Computed properties of NaCsGeBr6 (F-43m)

This crystal was built from NaTlGeF6 (F-43m; itself a randomly generated crystal) by replacing Tl by Cs, then replacing F by Br.

The geometry is from PBEsol (GPAW, 600 eV cutoff) under symmetry constraints. Single-point runs followed with the hybrid HSE06@PBE (GPAW). Values from the machine-learned potential PET-MAD-S 1.6 follow a separate relaxation.

Computing times, on virtual CPUs of a shared server
Method | k-points | One run
PBEsol (GPAW) | 4×4×4 | 3.5 min on 2 CPUs
r2SCAN (VASP) | 4×4×4 | not given
HSE06@PBE (GPAW) | 2×2×2 | 2.1 min on 2 CPUs
PET-MAD-S 1.6 | n/a | under 1 s on 1 CPU
One run is the wall time to compute the 9-atom cell from scratch, at fixed geometry with those k-points, plus any analysis of its bands, orbitals and charges, which differs between methods.

A machine-learned potential finds that this structure, once disturbed, distorts and gains at least 37 meV per atom. The formation energy's elemental references include the Br2 molecule.

Band gap (eV): PBEsol gives 0.19, HSE06@PBE gives 1.21
Formation energy (eV/atom): PBEsol gives −1.106, PET-MAD-S 1.6 gives −1.214
Volume per atom (Å³): PBEsol gives 35.33, PET-MAD-S 1.6 gives 35.69
Bulk modulus (GPa): PBEsol gives 14, PET-MAD-S 1.6 gives 15
Shear modulus (GPa): PBEsol gives 5, PET-MAD-S 1.6 gives 6

The PBEsol gap is so narrow that the bands may be crossed or inverted.

At 0 K, PBEsol finds it unstable, with imaginary vibration at the zone centre (down to 31i cm⁻¹).

The crystal is cubic (F-43m). Its primitive cell in extended XYZ format, in Å:
9
Lattice="0 5.4175 5.4175 5.4175 0 5.4175 5.4175 5.4175 0" pbc="T T T"
Br 0.222 2.709 2.709
Br 2.709 5.196 2.709
Br 2.709 2.709 0.222
Br 2.709 2.709 5.196
Br 2.709 0.222 2.709
Br 5.196 2.709 2.709
Na 8.126 8.126 8.126
Ge 2.709 2.709 2.709
Cs 5.417 5.417 5.417